Relaxed structures: Pnma SrGd2O4(001) on Fm-3m KCl(100)

3 cells of SrGd2O4(001) on 5 of KCl(100), with [010] along [01-3]; the film is strained by −1.9% and −4.7% in the plane and +2.4% along its normal. The learned potential PET-MAD placed the film on the substrate, for up to three pairs of terminations. DFT then relaxed up to 6 Å on each side of the interface, with the rest of the substrate held and the rest of the film rigid, and the same atoms of each slab alone.

The interface (30 Cl, 48 Gd, 30 K, 96 O and 24 Sr atoms), relaxed in r2SCAN+rVV10:
228
Lattice="4.4126 8.8252 0 -8.8252 4.4126 0 0 0 56" pbc="T T F"
Cl -0.002 0.002 7.384
K -2.207 2.208 7.409
Cl -4.415 4.414 7.384
Cl -0.002 4.414 7.384
K -6.62 6.621 7.409
K -2.207 6.621 7.409
K 2.205 6.621 7.409
Cl -4.415 8.827 7.384
Cl -0.002 8.827 7.384
K -2.207 11.033 7.409
Cl -2.204 2.209 10.502
K -8.818 4.418 10.502
K -4.405 4.418 10.502
K 0.007 4.418 10.502
Cl -6.617 6.622 10.502
Cl -2.204 6.622 10.502
Cl 2.209 6.622 10.502
K -4.405 8.83 10.502
K 0.007 8.83 10.502
Cl -2.204 11.035 10.502
Cl 0 0 13.626
K -2.206 2.206 13.626
Cl -4.413 4.413 13.626
Cl 0 4.413 13.626
K -6.619 6.619 13.626
K -2.206 6.619 13.626
K 2.206 6.619 13.626
Cl -4.413 8.825 13.626
Cl 0 8.825 13.626
K -2.206 11.031 13.626
K 0 0 16.746
Cl -2.206 2.206 16.746
K -4.413 4.413 16.746
K 0 4.413 16.746
Cl -6.619 6.619 16.746
Cl -2.206 6.619 16.746
Cl 2.206 6.619 16.746
K -4.413 8.825 16.746
K 0 8.825 16.746
Cl -2.206 11.031 16.746
K 2.119 6.634 19.743
K -2.195 2.119 19.769
Cl -4.365 4.417 19.825
Cl -0.038 4.355 19.899
K -6.631 6.577 19.912
K -2.174 6.63 19.871
Cl -4.41 8.834 19.936
Cl -0.092 8.853 19.904
K -2.189 11.052 19.926
Cl -4.392 13.163 19.882
Cl 1.711 6.586 22.621
Cl -2.189 2.131 22.713
K -4.029 4.394 22.83
Cl -6.292 6.246 23.023
K -4.977 9.088 22.962
K 4.227 8.706 23.089
K 0.134 4.034 23.236
K 0.084 8.862 23.378
Cl -2.078 11.222 23.602
Cl -2.809 7.067 23.91
O 1.971 4.125 25.34
O 0.444 1.19 25.42
O -5.286 11.485 25.387
O -1.466 4.038 25.785
O -0.021 7.02 25.827
O 1.395 9.878 25.837
Sr -6.372 4.567 26.05
Sr -4.888 7.525 26.154
Sr -3.329 10.489 26.229
Gd 1.875 6.034 26.359
Gd 0.402 3.084 26.488
Gd -1.855 6.067 26.505
Gd 3.304 8.96 26.468
Gd -3.184 3.033 26.736
O -4.057 5.214 26.766
O -2.514 8.288 26.943
Gd -0.25 8.914 26.871
O -1.016 11.15 26.941
O -6.527 6.528 27.761
O -5.099 9.492 27.753
O -3.602 12.434 27.785
O -0.954 1.919 28.093
O 0.609 4.824 28.103
O 1.962 7.799 28.097
O -2.048 6.113 28.786
O -3.487 3.192 28.929
O -0.549 9.07 29.032
Gd -4.197 5.367 29.214
Gd -5.016 11.287 29.245
Gd -7.932 5.401 29.254
Gd -6.454 8.343 29.255
Gd -2.721 8.301 29.27
Gd -1.262 11.268 29.27
Sr -1.208 3.901 29.771
Sr 0.255 6.791 29.773
Sr 1.726 9.777 29.836
O -3.16 10.364 30.148
O -6.081 4.489 30.163
O -4.6 7.397 30.155
O 1.038 2.752 30.583
O 2.519 5.689 30.592
O 3.979 8.636 30.58
O -3.383 4.969 31.365
O -1.912 7.91 31.365
O -0.441 10.852 31.365
O -1.693 2.269 31.819
O -0.222 5.211 31.819
O 1.248 8.153 31.819
Sr -5.663 6.109 32.168
Sr -4.192 9.05 32.168
Sr -2.721 11.992 32.168
Gd 0.227 3.128 32.674
Gd -3.539 3.206 32.684
Gd -2.068 6.148 32.684
Gd 1.698 6.07 32.674
Gd 3.168 9.011 32.674
Gd -0.597 9.09 32.684
O -7.967 5.428 33.084
O -6.496 8.37 33.084
O -5.025 11.312 33.084
O -5.361 4.074 33.809
O -3.89 7.015 33.809
O -2.419 9.957 33.809
O -2.33 4.473 34.269
O -0.86 7.415 34.269
O 0.611 10.357 34.269
O 0.273 3.115 34.993
O 1.744 6.057 34.993
O 3.215 8.999 34.993
Gd -4.154 5.337 35.392
Gd -7.921 5.415 35.404
Gd -2.683 8.279 35.392
Gd -6.45 8.357 35.404
Gd -1.212 11.221 35.392
Gd -4.979 11.298 35.404
Sr -2.03 2.44 35.91
Sr -0.559 5.381 35.91
Sr 0.912 8.323 35.91
O -6 6.274 36.258
O -4.529 9.216 36.258
O -3.058 12.157 36.258
O -4.31 3.576 36.713
O -2.839 6.518 36.713
O -1.368 9.46 36.713
O 0.1 1.371 37.5
O 1.571 4.313 37.5
O 3.042 7.255 37.5
O -1.587 4.069 37.958
O -0.116 7.011 37.958
O 1.354 9.952 37.958
Sr -6.442 4.646 38.304
Sr -4.971 7.588 38.304
Sr -3.5 10.53 38.304
Gd 0.259 3.13 38.821
Gd -3.508 3.209 38.81
Gd 1.73 6.072 38.821
Gd -2.037 6.151 38.81
Gd 3.201 9.014 38.821
Gd -0.566 9.093 38.81
O -4.139 5.323 39.22
O -2.668 8.264 39.22
O -1.197 11.206 39.22
O -6.744 6.678 39.944
O -5.273 9.62 39.944
O -3.802 12.562 39.944
O -0.947 1.866 40.404
O 0.524 4.807 40.404
O 1.995 7.749 40.404
O -3.553 3.223 41.129
O -2.082 6.165 41.129
O -0.611 9.107 41.129
Gd -4.184 5.337 41.54
Gd -7.95 5.412 41.528
Gd -2.713 8.279 41.54
Gd -6.48 8.354 41.528
Gd -1.243 11.22 41.54
Gd -5.009 11.296 41.528
Sr -1.249 3.9 42.046
Sr 0.221 6.841 42.046
Sr 1.692 9.783 42.046
O -6.104 4.477 42.394
O -4.633 7.418 42.394
O -3.162 10.36 42.394
O 1.029 2.763 42.848
O 2.5 5.705 42.848
O 3.97 8.646 42.848
O -3.383 4.969 43.637
O -1.912 7.91 43.637
O -0.441 10.852 43.637
O -1.656 2.266 44.058
O -0.185 5.208 44.058
O 1.286 8.15 44.058
Sr -5.606 6.08 44.45
Sr -4.135 9.021 44.45
Sr -2.664 11.963 44.45
Gd -3.527 3.202 44.931
Gd 0.221 3.167 44.916
Gd -2.056 6.143 44.931
Gd 1.692 6.109 44.916
Gd -0.586 9.085 44.931
Gd 3.163 9.05 44.916
O -7.948 5.412 45.289
O -6.478 8.354 45.289
O -5.007 11.296 45.289
O -5.306 4.09 46.058
O -3.835 7.032 46.058
O -2.365 9.974 46.058
O -2.111 4.334 46.347
O -0.64 7.276 46.347
O 0.831 10.217 46.347
O 0.403 3.078 47.366
O 1.873 6.019 47.366
O 3.344 8.961 47.366
Gd -7.662 5.269 47.451
Gd -6.192 8.21 47.451
Gd -4.721 11.152 47.451
Gd -4.026 5.292 47.754
Gd -2.555 8.234 47.754
Gd -1.084 11.175 47.754
Sr -1.938 2.411 47.913
Sr -0.467 5.353 47.913
Sr 1.004 8.294 47.913
O -5.931 6.241 48.219
O -4.46 9.183 48.219
O -2.99 12.125 48.219
O -3.876 3.379 48.686
O -2.405 6.321 48.686
O -0.934 9.262 48.686

The strained slab of Pnma SrGd2O4(001) alone (48 Gd, 96 O and 24 Sr atoms), relaxed in r2SCAN+rVV10:
168
Lattice="4.4126 8.8252 0 -8.8252 4.4126 0 0 0 38.4" pbc="T T F"
O -8.162 5.508 7.521
O -6.691 8.45 7.521
O -5.22 11.392 7.521
O -1.428 3.98 7.909
O 0.043 6.922 7.909
O 1.514 9.864 7.909
Sr -6.247 4.551 8.331
Sr -4.776 7.493 8.331
Sr -3.305 10.435 8.331
Gd 0.468 3.032 8.445
Gd 1.939 5.973 8.445
Gd 3.41 8.915 8.445
Gd -3.112 2.984 8.819
Gd -1.641 5.926 8.819
Gd -0.17 8.867 8.818
O -3.916 5.224 8.901
O -2.445 8.166 8.9
O -0.974 11.108 8.9
O -6.428 6.48 9.901
O -4.957 9.421 9.901
O -3.486 12.363 9.901
O -0.889 1.871 10.151
O 0.582 4.813 10.151
O 2.053 7.755 10.151
O -3.459 3.158 11.009
O -1.988 6.099 11.009
O -0.517 9.041 11.009
Gd -4.159 5.346 11.336
Gd -7.904 5.379 11.33
Gd -6.433 8.32 11.33
Gd -2.688 8.288 11.337
Gd -1.217 11.23 11.336
Gd -4.962 11.262 11.33
Sr -1.166 3.85 11.872
Sr 0.305 6.791 11.872
Sr 1.776 9.733 11.872
O -6.04 4.448 12.245
O -4.569 7.39 12.245
O -3.098 10.331 12.245
O 1.081 2.725 12.661
O 2.552 5.666 12.661
O 4.022 8.608 12.661
O -3.34 4.94 13.442
O -1.87 7.882 13.442
O -0.399 10.823 13.442
O -1.651 2.241 13.896
O -0.18 5.182 13.896
O 1.291 8.124 13.896
Sr -5.62 6.08 14.245
Sr -4.149 9.022 14.245
Sr -2.678 11.963 14.245
Gd 0.269 3.099 14.751
Gd -3.496 3.178 14.761
Gd 1.74 6.041 14.751
Gd -2.025 6.119 14.761
Gd 3.211 8.983 14.751
Gd -0.554 9.061 14.761
O -7.924 5.4 15.161
O -6.453 8.341 15.161
O -4.983 11.283 15.161
O -5.318 4.045 15.886
O -3.847 6.987 15.886
O -2.377 9.928 15.886
O -2.288 4.444 16.346
O -0.817 7.386 16.346
O 0.654 10.328 16.346
O 0.316 3.087 17.07
O 1.787 6.028 17.07
O 3.258 8.97 17.07
Gd -4.111 5.309 17.469
Gd -7.878 5.386 17.481
Gd -6.407 8.328 17.481
Gd -2.641 8.25 17.469
Gd -1.17 11.192 17.469
Gd -4.936 11.27 17.481
Sr -1.987 2.411 17.987
Sr -0.516 5.353 17.987
Sr 0.955 8.294 17.987
O -5.957 6.245 18.335
O -4.486 9.187 18.335
O -3.015 12.129 18.335
O -4.267 3.547 18.79
O -2.797 6.489 18.79
O -1.326 9.431 18.79
O 0.143 1.343 19.576
O 1.614 4.285 19.576
O 3.085 7.226 19.576
O -1.545 4.04 20.035
O -0.074 6.982 20.035
O 1.397 9.924 20.035
Sr -6.399 4.617 20.381
Sr -4.928 7.559 20.381
Sr -3.457 10.501 20.381
Gd 0.302 3.102 20.898
Gd -3.465 3.18 20.886
Gd 1.772 6.043 20.898
Gd -1.994 6.122 20.886
Gd 3.243 8.985 20.898
Gd -0.523 9.064 20.886
O -4.096 5.294 21.297
O -2.626 8.236 21.297
O -1.155 11.177 21.297
O -6.701 6.649 22.021
O -5.23 9.591 22.021
O -3.759 12.533 22.021
O -0.904 1.837 22.481
O 0.567 4.779 22.481
O 2.037 7.72 22.481
O -3.51 3.195 23.206
O -2.039 6.136 23.206
O -0.568 9.078 23.206
Gd -4.142 5.308 23.617
Gd -7.908 5.384 23.605
Gd -2.671 8.25 23.617
Gd -6.437 8.325 23.605
Gd -1.2 11.192 23.617
Gd -4.966 11.267 23.605
Sr -1.207 3.871 24.122
Sr 0.264 6.813 24.122
Sr 1.735 9.754 24.122
O -6.062 4.448 24.471
O -4.591 7.39 24.471
O -3.12 10.331 24.471
O 1.071 2.734 24.925
O 2.542 5.676 24.925
O 4.013 8.618 24.925
O -3.34 4.94 25.714
O -1.87 7.882 25.714
O -0.399 10.823 25.714
O -1.613 2.237 26.135
O -0.142 5.179 26.135
O 1.328 8.121 26.135
Sr -5.563 6.051 26.527
Sr -4.092 8.993 26.527
Sr -2.621 11.934 26.527
Gd 0.264 3.138 26.993
Gd -3.485 3.173 27.008
Gd -2.014 6.115 27.008
Gd 1.735 6.08 26.993
Gd 3.205 9.021 26.993
Gd -0.543 9.056 27.008
O -7.906 5.383 27.365
O -6.435 8.325 27.365
O -4.964 11.267 27.365
O -5.264 4.061 28.135
O -3.793 7.003 28.135
O -2.322 9.945 28.135
O -2.068 4.305 28.423
O -0.597 7.247 28.423
O 0.874 10.189 28.423
O 0.445 3.049 29.442
O 1.916 5.991 29.442
O 3.387 8.932 29.442
Gd -7.62 5.24 29.527
Gd -6.149 8.182 29.527
Gd -4.678 11.123 29.527
Gd -3.983 5.263 29.83
Gd -2.512 8.205 29.83
Gd -1.041 11.147 29.83
Sr -1.895 2.382 29.99
Sr -0.425 5.324 29.99
Sr 1.046 8.266 29.99
O -5.889 6.213 30.296
O -4.418 9.154 30.296
O -2.947 12.096 30.296
O -3.833 3.35 30.763
O -2.362 6.292 30.763
O -0.891 9.233 30.763
